Relaxed structures from a DFT study of Mg on Hf's site next to a vacancy of O in HfO2 (P21/c)

They can include metastable forms and reference structures, such as a clean host or a free molecule. Learned potentials proposed many of the starting structures, and made any amorphous part.

A periodic cell (Hf47MgO95), relaxed in HSE06:
143
Lattice="-4.2463 10.3485 -5.2284 4.2463 10.3485 5.2284 11.134 -5.1742 -5.2284" pbc="T T T"
Hf 7.783 7.496 -8.891
O 6.128 6.498 -8.005
O 6.668 3.942 -7.734
O 6.683 9.105 -7.726
O 8.544 6.81 -7.083
O 3.371 6.904 -7.037
O 8.516 1.826 -6.941
Hf -0.016 7.966 -6.758
Hf 5.125 7.953 -6.752
Hf 5.142 2.837 -6.747
Mg 7.134 5.502 -6.351
Hf 7.343 0.221 -6.297
Hf 2.217 5.387 -6.321
Hf 2.234 10.564 -6.319
Hf 7.334 10.552 -6.313
O 9.078 -0.85 -6.05
O 3.914 4.294 -6.032
O -1.228 9.409 -5.974
O 3.94 9.478 -6.026
O 9.055 9.474 -6.017
O 10.907 -3.866 -5.357
O 5.773 11.685 -5.352
O 5.768 1.314 -5.348
O 10.955 1.302 -5.341
O 10.997 3.882 -5.254
O 0.639 6.501 -5.34
O 5.694 6.545 -5.303
O 10.869 6.506 -5.317
O 0.65 11.671 -5.343
O 10.887 11.694 -5.334
O 6.215 3.812 -5.108
O 1.123 9.015 -5.124
O 6.271 9.027 -5.115
O 8.108 5.98 -4.525
O -2.134 11.249 -4.479
O 8.087 0.866 -4.421
O 2.953 6.031 -4.435
O 2.966 11.227 -4.428
O 8.096 11.236 -4.439
Hf 4.705 4.96 -4.163
Hf 9.799 -0.239 -4.137
Hf -0.446 10.139 -4.146
Hf 4.694 10.131 -4.148
Hf 9.804 10.136 -4.135
Hf 9.815 15.322 -4.106
Hf 9.787 5.081 -4.017
Hf 6.92 7.49 -3.754
Hf 6.9 2.386 -3.725
Hf 12.009 2.357 -3.691
Hf 1.825 7.547 -3.73
Hf 12.041 7.573 -3.692
Hf 1.775 12.721 -3.698
Hf 6.916 12.726 -3.695
Hf 11.999 12.788 -3.66
O 8.636 3.474 -3.477
O 8.596 -1.696 -3.419
O 3.486 3.472 -3.402
O 3.508 8.633 -3.418
O 8.631 8.617 -3.427
O -1.652 13.824 -3.399
O 3.479 13.822 -3.406
O 8.607 13.826 -3.405
O -1.685 8.764 -3.243
O 5.336 1.258 -2.734
O 10.448 1.263 -2.742
O 0.21 6.423 -2.735
O 5.341 6.423 -2.714
O 10.475 6.451 -2.684
O 0.207 11.59 -2.723
O 5.328 11.608 -2.733
O 10.497 11.608 -2.72
O 5.315 16.776 -2.731
O 5.792 -1.253 -2.501
O 0.687 3.922 -2.505
O 5.815 3.912 -2.496
O 10.946 3.933 -2.503
O 0.724 9.066 -2.522
O 5.812 9.083 -2.505
O 10.93 9.094 -2.482
O 0.672 14.262 -2.488
O 5.798 14.265 -2.504
O 7.681 6.834 -1.871
O 2.54 1.678 -1.844
O 7.65 1.727 -1.821
O 12.758 1.707 -1.847
O 2.52 6.863 -1.828
O 12.783 6.894 -1.807
O 2.514 12.046 -1.811
O 7.66 12.046 -1.826
O 2.518 17.209 -1.828
Hf -0.773 7.811 -1.625
Hf -0.872 2.797 -1.518
Hf 4.249 2.787 -1.541
Hf 9.361 2.799 -1.54
Hf 4.242 7.969 -1.529
Hf 9.347 7.989 -1.518
Hf -0.968 13.116 -1.535
Hf 4.233 13.15 -1.533
Hf 1.336 0.212 -1.091
Hf 1.386 5.339 -1.062
Hf 6.459 5.386 -1.093
Hf 11.612 5.393 -1.05
Hf 1.313 10.576 -1.1
Hf 6.46 10.569 -1.102
Hf 1.31 15.742 -1.069
O 3.066 4.264 -0.77
O 8.185 4.296 -0.812
O 13.305 4.289 -0.782
O 2.991 9.433 -0.785
O 8.154 9.448 -0.787
O 3.027 14.638 -0.783
O 4.889 6.499 -0.11
O 10.013 6.516 -0.108
O 4.873 11.667 -0.126
O 0.24 3.82 0.115
O 5.379 3.838 0.121
O 10.492 3.846 0.111
O 5.34 9.015 0.109
O 10.491 9.03 0.115
O 0.243 14.206 0.14
O 5.353 14.18 0.101
O 0.247 19.37 0.117
O 12.32 6.049 0.812
O 2.099 6.055 0.81
O 7.217 6.072 0.775
O 2.037 11.205 0.794
O 7.205 11.232 0.778
O 2.092 16.455 0.836
Hf 3.809 4.943 1.115
Hf 8.923 4.961 1.079
Hf 3.78 10.131 1.079
Hf 8.919 10.141 1.088
Hf 3.785 15.296 1.061
Hf 6.017 7.542 1.53
Hf 11.141 7.553 1.534
Hf 6.032 12.718 1.52
O 2.557 8.659 1.811
O 7.711 8.662 1.836
O 2.62 13.807 1.812
O 4.442 6.432 2.509
O 4.449 11.608 2.488
O 4.894 9.088 2.72
Hf 3.342 7.98 3.704

A periodic cell (Hf47MgO95, charge -1, net moment 1 μB), relaxed in HSE06:
143
Lattice="-4.2463 10.3485 -5.2284 4.2463 10.3485 5.2284 11.134 -5.1742 -5.2284" pbc="T T T"
Hf 7.846 2.398 -8.86
Hf 7.789 7.537 -8.938
O 6.202 6.448 -7.963
O 6.675 3.944 -7.705
O 6.691 9.105 -7.731
O 8.547 6.826 -7.056
O 8.488 1.739 -7.004
O 3.402 6.885 -7.048
Hf 5.117 2.796 -6.757
Hf -0.008 7.977 -6.756
Hf 5.104 8 -6.772
Hf 7.369 0.248 -6.324
Hf 2.216 5.391 -6.312
Hf 7.28 5.426 -6.311
Hf 2.205 10.57 -6.315
Hf 7.348 10.57 -6.32
O 9.066 -0.88 -6.031
O 3.931 4.292 -6.021
O -1.218 9.427 -5.989
O 3.929 9.485 -6.034
O 9.047 9.456 -6.015
O 0.645 6.503 -5.354
O 10.897 11.668 -5.352
O 10.893 -3.859 -5.344
O 5.768 1.337 -5.339
O 10.938 1.289 -5.315
O 5.767 6.518 -5.348
O 10.874 6.51 -5.341
O 0.651 11.685 -5.341
O 5.772 11.684 -5.346
O 6.252 3.855 -5.112
O 1.118 9.015 -5.137
O 6.246 9.019 -5.116
O 8.093 6.041 -4.465
O -2.152 11.255 -4.455
O 8.074 0.855 -4.409
O 2.965 6.052 -4.44
O 2.965 11.228 -4.435
O 8.089 11.235 -4.437
Hf 9.824 -0.192 -4.163
Hf 4.658 4.955 -4.134
Hf 9.821 4.982 -4.109
Hf -0.458 10.094 -4.096
Hf 4.674 10.129 -4.143
Hf 9.815 10.15 -4.141
Hf 9.807 15.299 -4.142
Hf 6.909 2.372 -3.709
Hf 11.994 2.378 -3.747
Hf 6.912 7.549 -3.701
Hf 12.04 7.548 -3.708
Hf 1.758 7.56 -3.683
Hf 1.767 12.707 -3.693
Hf 6.898 12.72 -3.697
O 8.622 -1.71 -3.419
O 3.483 3.464 -3.404
O 8.624 3.47 -3.449
O 3.517 8.626 -3.421
O 8.621 8.645 -3.41
O -1.65 13.827 -3.391
O 3.481 13.813 -3.411
O 8.609 13.819 -3.404
O -1.682 8.743 -3.3
O 5.332 1.254 -2.731
O 10.446 1.271 -2.727
O 0.254 6.382 -2.75
O 5.347 6.425 -2.734
O 10.462 6.438 -2.726
O 0.183 11.607 -2.722
O 5.327 11.599 -2.73
O 10.438 11.621 -2.734
O 5.336 16.778 -2.737
O 0.765 9.099 -2.552
O 5.807 -1.256 -2.504
O 0.684 3.888 -2.491
O 5.802 3.912 -2.495
O 10.932 3.92 -2.486
O 5.821 9.088 -2.498
O 10.937 9.104 -2.501
O 0.675 14.265 -2.492
O 5.796 14.262 -2.495
O 2.532 1.678 -1.832
O 7.643 1.724 -1.819
O 12.769 1.699 -1.842
O 2.552 6.864 -1.826
O 7.664 6.872 -1.832
O 12.775 6.878 -1.819
O 2.505 12.035 -1.818
O 7.644 12.054 -1.819
O 2.531 17.217 -1.832
Mg -0.833 7.8 -1.615
Hf -0.886 2.797 -1.523
Hf 4.231 2.797 -1.519
Hf 9.364 2.799 -1.531
Hf 4.234 7.975 -1.531
Hf 9.371 7.989 -1.526
Hf 4.21 13.142 -1.525
Hf -0.891 13.15 -1.522
Hf 1.338 0.2 -1.076
Hf 1.324 5.405 -1.089
Hf 6.464 5.387 -1.09
Hf 11.594 5.389 -1.08
Hf 1.282 10.505 -1.105
Hf 6.456 10.564 -1.084
Hf 1.336 15.747 -1.08
O 3.044 4.275 -0.782
O 8.182 4.297 -0.803
O 13.296 4.281 -0.788
O 3.034 9.452 -0.793
O 8.169 9.465 -0.795
O 3.043 14.638 -0.791
O 4.903 6.505 -0.119
O 10.021 6.501 -0.12
O 4.883 11.677 -0.115
O 0.247 3.816 0.111
O 5.372 3.847 0.121
O 10.49 3.843 0.121
O 5.36 9.021 0.116
O 10.479 9.009 0.118
O 0.134 9.056 0.104
O 0.244 14.193 0.117
O 5.367 14.188 0.118
O 0.233 19.364 0.129
O 2.114 6.082 0.786
O 7.218 6.062 0.787
O 12.337 6.052 0.794
O 2.063 11.218 0.794
O 7.21 11.232 0.786
O 2.103 16.428 0.799
Hf 3.789 4.958 1.085
Hf 8.921 4.957 1.089
Hf 3.772 10.126 1.085
Hf 8.926 10.134 1.084
Hf 3.811 15.308 1.097
Hf 6.02 7.547 1.527
Hf 11.154 7.55 1.522
Hf 6.014 12.711 1.531
O 2.588 8.645 1.815
O 7.727 8.656 1.827
O 2.612 13.814 1.819
O 4.456 6.429 2.495
O 4.447 11.591 2.5
O 4.915 9.079 2.732
Hf 3.346 7.963 3.701

A periodic cell (Hf47MgO95, charge -2), relaxed in HSE06:
143
Lattice="-4.2463 10.3485 -5.2284 4.2463 10.3485 5.2284 11.134 -5.1742 -5.2284" pbc="T T T"
Hf 7.777 7.514 -8.895
O 6.132 6.502 -8.039
O 6.66 3.903 -7.715
O 6.686 9.108 -7.723
O 8.538 1.693 -7.05
O 8.517 6.913 -7.066
O 3.388 6.888 -7.042
Hf -0.013 7.97 -6.755
Hf 5.145 2.844 -6.726
Hf 5.163 7.908 -6.744
Hf 7.353 0.217 -6.318
Hf 2.224 5.394 -6.307
Mg 7.436 5.375 -6.3
Hf 2.235 10.55 -6.309
Hf 7.337 10.564 -6.316
O 9.055 -0.894 -6.021
O 3.938 4.31 -6.035
O 9.103 4.268 -6.008
O -1.193 9.464 -6.03
O 3.941 9.453 -6.021
O 9.065 9.495 -6.028
O 10.909 -3.855 -5.368
O 10.898 1.333 -5.338
O 5.803 1.355 -5.348
O 0.623 6.502 -5.349
O 5.733 6.481 -5.308
O 10.912 6.508 -5.345
O 0.651 11.677 -5.349
O 5.767 11.675 -5.347
O 10.89 11.694 -5.336
O 1.12 9.006 -5.112
O 6.266 9.007 -5.117
O 8.087 0.873 -4.434
O 2.937 6.037 -4.436
O 8.105 6.062 -4.381
O -2.156 11.222 -4.446
O 2.96 11.212 -4.42
O 8.086 11.234 -4.427
Hf 4.725 4.947 -4.172
Hf 9.75 4.953 -4.176
Hf 9.796 -0.226 -4.13
Hf -0.452 10.125 -4.14
Hf 4.685 10.117 -4.149
Hf 9.802 10.132 -4.135
Hf 9.809 15.319 -4.1
Hf 6.864 2.373 -3.724
Hf 12.023 2.379 -3.702
Hf 1.78 7.527 -3.699
Hf 6.911 7.499 -3.734
Hf 12.022 7.54 -3.704
Hf 1.769 12.717 -3.703
Hf 6.913 12.728 -3.691
Hf 12.006 12.748 -3.672
O 8.598 -1.692 -3.4
O 8.594 3.447 -3.413
O 3.48 3.475 -3.403
O -1.629 8.63 -3.418
O 3.493 8.628 -3.411
O 8.619 8.647 -3.409
O -1.635 13.823 -3.425
O 3.487 13.811 -3.419
O 8.579 13.853 -3.406
O 5.321 1.253 -2.738
O 10.452 1.26 -2.729
O 0.22 6.409 -2.733
O 5.339 6.43 -2.702
O 10.467 6.434 -2.725
O 0.207 11.598 -2.736
O 5.327 11.61 -2.735
O 10.46 11.586 -2.723
O 5.325 16.781 -2.732
O 5.797 -1.255 -2.497
O 0.68 3.907 -2.493
O 5.823 3.927 -2.531
O 10.922 3.911 -2.498
O 0.685 9.091 -2.501
O 5.801 9.105 -2.5
O 10.943 9.083 -2.493
O 0.682 14.264 -2.508
O 5.793 14.272 -2.496
O 2.528 1.706 -1.82
O 7.627 1.715 -1.799
O 12.769 1.716 -1.814
O 2.524 6.882 -1.81
O 7.641 6.9 -1.796
O 12.786 6.869 -1.825
O 2.521 12.056 -1.822
O 7.643 12.07 -1.808
O 2.515 17.226 -1.818
Hf -0.886 2.796 -1.521
Hf 4.238 2.807 -1.544
Hf 9.347 2.8 -1.537
Hf -0.902 8.001 -1.511
Hf 4.247 7.974 -1.534
Hf 9.362 7.973 -1.536
Hf -0.949 13.123 -1.54
Hf 4.231 13.15 -1.531
Hf 1.336 0.216 -1.088
Hf 1.329 5.387 -1.081
Hf 6.462 5.399 -1.092
Hf 11.586 5.386 -1.091
Hf 1.33 10.558 -1.084
Hf 6.469 10.574 -1.1
Hf 1.317 15.732 -1.078
O 3.051 4.296 -0.797
O 8.175 4.305 -0.802
O 13.299 4.295 -0.79
O 3.061 9.475 -0.802
O 8.186 9.484 -0.801
O 3.039 14.642 -0.8
O 4.89 6.508 -0.105
O 10.008 6.504 -0.118
O 4.896 11.679 -0.124
O 0.234 3.842 0.119
O 5.369 3.842 0.1
O 10.481 3.841 0.115
O 0.293 9.017 0.121
O 5.373 9.015 0.118
O 10.488 9.018 0.117
O 0.237 14.199 0.126
O 5.355 14.189 0.115
O 0.241 19.377 0.119
O 7.202 6.049 0.802
O 2.083 6.057 0.799
O 12.32 6.058 0.787
O 2.097 11.236 0.79
O 7.208 11.226 0.798
O 2.068 16.402 0.799
Hf 3.794 4.953 1.09
Hf 8.923 4.961 1.085
Hf 3.799 10.132 1.08
Hf 8.919 10.129 1.085
Hf 3.78 15.311 1.088
Hf 6.015 7.541 1.532
Hf 11.159 7.55 1.531
Hf 6.029 12.728 1.526
O 2.615 8.644 1.821
O 7.734 8.638 1.812
O 2.609 13.813 1.821
O 4.443 6.429 2.506
O 4.461 11.6 2.488
O 4.928 9.088 2.732
Hf 3.346 7.986 3.713

A periodic cell (Hf47MgO95), relaxed in DD-r2SCAN (22% exact exchange):
143
Lattice="-4.2408 10.328 -5.2028 4.2408 10.328 5.2028 11.0645 -5.164 -5.2028" pbc="T T T"
Hf 7.715 7.484 -8.847
O 6.069 6.483 -7.958
O 6.617 3.939 -7.7
O 6.634 9.09 -7.692
O 8.469 6.807 -7.032
O 3.318 6.914 -6.983
O 8.438 1.847 -6.886
Hf 5.098 2.831 -6.714
Hf -0.034 7.95 -6.726
Hf 5.081 7.937 -6.718
Hf 7.287 0.22 -6.267
Hf 2.185 5.376 -6.29
Mg 7.076 5.485 -6.315
Hf 2.203 10.544 -6.289
Hf 7.279 10.531 -6.283
O 9.031 -0.823 -6.04
O 3.89 4.308 -6.021
O -1.227 9.411 -5.963
O 3.917 9.483 -6.015
O 9.006 9.476 -6.005
O 10.831 -3.854 -5.325
O 5.718 1.318 -5.317
O 10.876 1.303 -5.31
O 0.613 6.492 -5.309
O 5.646 6.536 -5.273
O 10.791 6.495 -5.287
O 0.624 11.653 -5.313
O 5.723 11.666 -5.321
O 10.811 11.674 -5.303
O 10.944 3.877 -5.226
O 6.176 3.808 -5.089
O 1.109 8.997 -5.103
O 6.229 9.008 -5.095
O 8.042 5.957 -4.487
O 8.021 0.847 -4.382
O 2.91 6.001 -4.396
O -2.149 11.213 -4.444
O 2.925 11.189 -4.39
O 8.029 11.195 -4.399
Hf 9.741 -0.232 -4.116
Hf 4.671 4.955 -4.143
Hf -0.454 10.125 -4.126
Hf 4.659 10.117 -4.128
Hf 9.744 10.121 -4.114
Hf 9.756 15.296 -4.084
Hf 9.727 5.073 -3.995
Hf 6.855 2.388 -3.708
Hf 11.935 2.361 -3.676
Hf 1.802 7.536 -3.712
Hf 6.872 7.483 -3.735
Hf 11.968 7.563 -3.674
Hf 1.752 12.701 -3.679
Hf 6.869 12.705 -3.677
Hf 11.926 12.768 -3.643
O 8.597 3.451 -3.475
O 8.558 -1.711 -3.421
O 3.472 3.448 -3.404
O 3.493 8.6 -3.418
O 8.593 8.584 -3.427
O -1.643 13.779 -3.397
O 3.464 13.779 -3.405
O 8.569 13.778 -3.408
O -1.678 8.734 -3.242
O 5.296 1.256 -2.717
O 10.383 1.26 -2.724
O 0.193 6.41 -2.716
O 5.3 6.41 -2.696
O 10.41 6.439 -2.665
O 0.19 11.567 -2.704
O 5.286 11.584 -2.714
O 10.431 11.586 -2.701
O 5.275 16.743 -2.713
O 5.762 -1.245 -2.494
O 0.682 3.918 -2.497
O 5.784 3.908 -2.489
O 10.891 3.929 -2.494
O 0.715 9.052 -2.512
O 5.783 9.068 -2.498
O 10.875 9.081 -2.475
O 0.666 14.238 -2.479
O 5.767 14.241 -2.496
O 2.508 1.695 -1.82
O 7.593 1.745 -1.796
O 12.676 1.726 -1.82
O 7.623 6.843 -1.845
O 2.489 6.87 -1.802
O 12.701 6.903 -1.778
O 2.481 12.042 -1.784
O 7.602 12.044 -1.8
O 2.487 17.195 -1.803
Hf -0.78 7.798 -1.611
Hf -0.872 2.791 -1.51
Hf 4.225 2.782 -1.533
Hf 9.312 2.792 -1.53
Hf 4.218 7.952 -1.521
Hf 9.299 7.973 -1.51
Hf -0.967 13.089 -1.525
Hf 4.208 13.123 -1.524
Hf 1.323 0.211 -1.086
Hf 1.371 5.328 -1.058
Hf 6.422 5.375 -1.087
Hf 6.423 10.546 -1.097
Hf 1.301 10.552 -1.093
Hf 1.298 15.71 -1.064
Hf 11.55 5.381 -1.045
O 3.06 4.277 -0.783
O 8.156 4.309 -0.825
O 13.251 4.304 -0.796
O 2.988 9.435 -0.797
O 8.126 9.452 -0.801
O 3.022 14.63 -0.794
O 4.857 6.491 -0.104
O 9.956 6.508 -0.101
O 4.842 11.649 -0.119
O 0.245 3.813 0.111
O 5.357 3.831 0.116
O 10.446 3.838 0.106
O 5.321 8.998 0.104
O 10.446 9.013 0.109
O 0.247 14.176 0.134
O 5.333 14.153 0.096
O 0.252 19.331 0.111
O 2.075 6.027 0.823
O 7.17 6.043 0.788
O 12.246 6.018 0.828
O 2.013 11.163 0.81
O 7.157 11.192 0.791
O 2.072 16.408 0.85
Hf 3.792 4.938 1.11
Hf 8.883 4.957 1.075
Hf 3.765 10.117 1.075
Hf 8.88 10.127 1.083
Hf 3.771 15.27 1.058
Hf 5.989 7.532 1.522
Hf 11.089 7.544 1.527
Hf 6.004 12.699 1.511
O 2.564 8.623 1.785
O 7.693 8.627 1.808
O 2.625 13.761 1.786
O 4.42 6.419 2.502
O 4.426 11.585 2.481
O 4.884 9.073 2.702
Hf 3.337 7.963 3.687

A periodic cell (Hf47MgO95, charge -2), relaxed in DD-r2SCAN (22% exact exchange):
143
Lattice="-4.2408 10.328 -5.2028 4.2408 10.328 5.2028 11.0645 -5.164 -5.2028" pbc="T T T"
Hf 7.71 7.504 -8.851
O 6.075 6.486 -7.991
O 6.611 3.901 -7.677
O 6.635 9.094 -7.691
O 8.461 1.712 -6.996
O 3.336 6.897 -6.99
O 8.438 6.923 -7.01
Hf 5.101 2.836 -6.69
Hf 5.116 7.894 -6.711
Hf -0.032 7.954 -6.722
Hf 7.295 0.214 -6.288
Hf 2.192 5.382 -6.276
Mg 7.379 5.372 -6.275
Hf 2.202 10.529 -6.28
Hf 7.28 10.541 -6.285
O 9.007 -0.87 -6.01
O 3.912 4.322 -6.023
O 9.054 4.288 -5.999
O -1.192 9.468 -6.018
O 3.916 9.457 -6.009
O 9.018 9.501 -6.018
O 10.833 -3.843 -5.335
O 10.821 1.335 -5.307
O 5.749 1.351 -5.317
O 0.598 6.494 -5.317
O 5.685 6.474 -5.282
O 10.836 6.499 -5.312
O 0.624 11.658 -5.318
O 5.715 11.656 -5.315
O 10.814 11.676 -5.304
O 1.105 8.989 -5.093
O 6.224 8.991 -5.097
O 8.018 0.853 -4.394
O 2.897 6.009 -4.399
O -2.172 11.183 -4.406
O 2.916 11.172 -4.381
O 8.017 11.192 -4.387
O 8.029 6.025 -4.338
Hf 4.691 4.94 -4.154
Hf 9.689 4.948 -4.156
Hf 9.737 -0.219 -4.11
Hf -0.461 10.111 -4.12
Hf 4.65 10.104 -4.128
Hf 9.742 10.118 -4.114
Hf 9.75 15.293 -4.079
Hf 6.816 2.374 -3.707
Hf 11.95 2.38 -3.683
Hf 1.757 7.518 -3.681
Hf 6.862 7.49 -3.716
Hf 11.949 7.53 -3.686
Hf 1.747 12.698 -3.685
Hf 6.865 12.708 -3.673
Hf 11.934 12.728 -3.653
O 8.558 -1.707 -3.402
O 8.557 3.419 -3.415
O 3.462 3.453 -3.401
O -1.618 8.595 -3.419
O 3.478 8.594 -3.412
O 8.58 8.61 -3.412
O -1.623 13.776 -3.425
O 3.473 13.766 -3.42
O 8.543 13.804 -3.408
O 5.279 1.251 -2.719
O 10.385 1.258 -2.71
O 0.202 6.399 -2.714
O 5.297 6.417 -2.686
O 10.399 6.421 -2.708
O 0.19 11.576 -2.717
O 5.285 11.587 -2.715
O 10.393 11.564 -2.704
O 5.283 16.748 -2.713
O 5.767 -1.248 -2.491
O 0.673 3.904 -2.486
O 5.792 3.922 -2.523
O 10.866 3.908 -2.491
O 0.68 9.078 -2.494
O 5.771 9.09 -2.493
O 10.887 9.069 -2.487
O 0.677 14.241 -2.5
O 5.763 14.248 -2.489
O 2.495 1.725 -1.793
O 7.567 1.736 -1.771
O 12.686 1.735 -1.786
O 2.491 6.889 -1.784
O 7.581 6.911 -1.768
O 12.701 6.878 -1.797
O 2.488 12.054 -1.796
O 7.585 12.068 -1.781
O 2.483 17.214 -1.792
Hf -0.886 2.789 -1.513
Hf 4.212 2.802 -1.534
Hf 9.296 2.793 -1.529
Hf -0.902 7.986 -1.503
Hf 4.221 7.957 -1.526
Hf 9.311 7.956 -1.528
Hf -0.947 13.097 -1.53
Hf 4.206 13.124 -1.523
Hf 1.323 0.215 -1.082
Hf 1.316 5.376 -1.075
Hf 6.424 5.387 -1.088
Hf 11.523 5.374 -1.085
Hf 1.318 10.537 -1.079
Hf 6.431 10.551 -1.095
Hf 1.305 15.701 -1.072
O 3.046 4.309 -0.809
O 8.146 4.32 -0.817
O 13.245 4.309 -0.804
O 3.056 9.478 -0.815
O 8.157 9.488 -0.816
O 3.035 14.635 -0.813
O 4.858 6.499 -0.099
O 9.951 6.495 -0.112
O 4.864 11.66 -0.117
O 0.239 3.834 0.114
O 5.348 3.835 0.095
O 10.436 3.834 0.109
O 0.295 8.998 0.115
O 5.352 8.998 0.112
O 10.442 8.998 0.11
O 0.24 14.17 0.12
O 5.333 14.162 0.11
O 0.245 19.339 0.115
O 2.059 6.028 0.814
O 7.153 6.018 0.815
O 12.247 6.027 0.802
O 2.074 11.196 0.804
O 7.16 11.187 0.811
O 2.045 16.353 0.813
Hf 3.778 4.949 1.086
Hf 8.883 4.956 1.08
Hf 3.784 10.117 1.076
Hf 8.88 10.115 1.079
Hf 3.765 15.287 1.084
Hf 5.988 7.531 1.524
Hf 11.106 7.539 1.523
Hf 6.001 12.708 1.518
O 2.62 8.609 1.795
O 7.714 8.603 1.785
O 2.614 13.767 1.794
O 4.421 6.417 2.499
O 4.438 11.578 2.481
O 4.917 9.074 2.714
Hf 3.341 7.97 3.695

A periodic cell (Hf47MgO95), relaxed in r2SCAN:
143
Lattice="-4.2421 10.3633 -5.2226 4.2421 10.3633 5.2226 11.0983 -5.1817 -5.2226" pbc="T T T"
Hf 7.745 7.505 -8.882
O 6.093 6.503 -7.99
O 6.648 3.953 -7.726
O 6.665 9.121 -7.719
O 8.501 6.832 -7.057
O 3.339 6.937 -7.008
O 8.469 1.855 -6.909
Hf 5.121 2.844 -6.738
Hf -0.021 7.982 -6.749
Hf 5.106 7.968 -6.742
Hf 7.313 0.225 -6.293
Hf 2.198 5.399 -6.315
Mg 7.104 5.502 -6.337
Hf 2.217 10.584 -6.315
Hf 7.303 10.572 -6.309
O 9.059 -0.826 -6.065
O 3.907 4.323 -6.046
O -1.221 9.445 -5.989
O 3.934 9.515 -6.041
O 9.034 9.509 -6.031
O 10.861 -3.868 -5.347
O 5.736 1.324 -5.339
O 10.905 1.306 -5.331
O 0.619 6.515 -5.33
O 10.822 6.517 -5.31
O 5.664 6.558 -5.295
O 0.631 11.693 -5.336
O 5.741 11.707 -5.343
O 10.841 11.715 -5.325
O 10.98 3.887 -5.244
O 6.204 3.824 -5.107
O 1.123 9.027 -5.121
O 6.255 9.038 -5.112
O 8.07 5.978 -4.501
O -2.146 11.249 -4.457
O 8.048 0.85 -4.396
O 2.926 6.022 -4.41
O 2.94 11.227 -4.404
O 8.056 11.233 -4.413
Hf 4.69 4.968 -4.156
Hf 9.772 -0.238 -4.13
Hf 4.678 10.147 -4.142
Hf 9.775 10.15 -4.128
Hf -0.445 10.155 -4.14
Hf 9.787 15.345 -4.099
Hf 9.76 5.085 -4.011
Hf 6.876 2.392 -3.724
Hf 11.967 2.363 -3.692
Hf 6.892 7.504 -3.75
Hf 1.811 7.558 -3.727
Hf 12 7.583 -3.69
Hf 1.761 12.74 -3.696
Hf 6.889 12.744 -3.694
Hf 11.957 12.806 -3.659
O 8.619 3.464 -3.489
O 8.581 -1.718 -3.437
O 3.484 3.46 -3.42
O 3.505 8.629 -3.434
O 8.616 8.613 -3.442
O -1.642 13.826 -3.413
O 3.476 13.826 -3.42
O 8.593 13.825 -3.424
O -1.678 8.762 -3.26
O 5.309 1.26 -2.73
O 10.407 1.263 -2.736
O 0.195 6.432 -2.727
O 5.312 6.432 -2.709
O 10.434 6.46 -2.677
O 0.192 11.607 -2.718
O 5.299 11.623 -2.727
O 10.456 11.624 -2.714
O 5.288 16.799 -2.725
O 5.783 -1.249 -2.501
O 0.69 3.933 -2.505
O 5.805 3.923 -2.497
O 10.924 3.943 -2.501
O 0.725 9.086 -2.52
O 5.803 9.1 -2.505
O 10.907 9.112 -2.482
O 0.676 14.288 -2.487
O 5.789 14.29 -2.503
O 2.518 1.703 -1.823
O 12.709 1.732 -1.825
O 7.615 1.751 -1.801
O 2.499 6.894 -1.806
O 7.643 6.869 -1.847
O 12.734 6.927 -1.783
O 2.492 12.085 -1.789
O 7.623 12.086 -1.804
O 2.497 17.255 -1.806
Hf -0.776 7.827 -1.618
Hf -0.87 2.805 -1.514
Hf 4.239 2.796 -1.537
Hf 9.337 2.807 -1.535
Hf 4.232 7.984 -1.525
Hf 9.324 8.005 -1.514
Hf -0.967 13.138 -1.531
Hf 4.222 13.173 -1.528
Hf 1.326 0.217 -1.092
Hf 1.375 5.351 -1.063
Hf 6.437 5.398 -1.093
Hf 11.576 5.405 -1.051
Hf 1.305 10.593 -1.099
Hf 6.437 10.588 -1.103
Hf 1.3 15.768 -1.07
O 3.067 4.292 -0.789
O 8.174 4.324 -0.83
O 13.28 4.318 -0.802
O 2.997 9.469 -0.804
O 8.144 9.486 -0.806
O 3.028 14.681 -0.8
O 4.865 6.514 -0.107
O 9.975 6.532 -0.104
O 4.849 11.689 -0.122
O 0.248 3.824 0.114
O 5.373 3.844 0.117
O 10.473 3.851 0.109
O 5.337 9.028 0.107
O 10.474 9.045 0.112
O 0.25 14.223 0.136
O 5.348 14.201 0.099
O 0.255 19.397 0.114
O 2.079 6.047 0.829
O 12.274 6.038 0.833
O 7.186 6.062 0.795
O 2.018 11.202 0.815
O 7.174 11.23 0.797
O 2.075 16.464 0.856
Hf 3.801 4.95 1.116
Hf 8.903 4.969 1.081
Hf 3.774 10.147 1.081
Hf 8.9 10.157 1.089
Hf 3.778 15.318 1.063
Hf 5.999 7.553 1.526
Hf 11.111 7.565 1.531
Hf 6.014 12.738 1.516
O 2.564 8.653 1.788
O 7.706 8.656 1.812
O 2.626 13.807 1.79
O 4.423 6.441 2.509
O 4.429 11.624 2.489
O 4.894 9.105 2.715
Hf 3.34 7.995 3.702
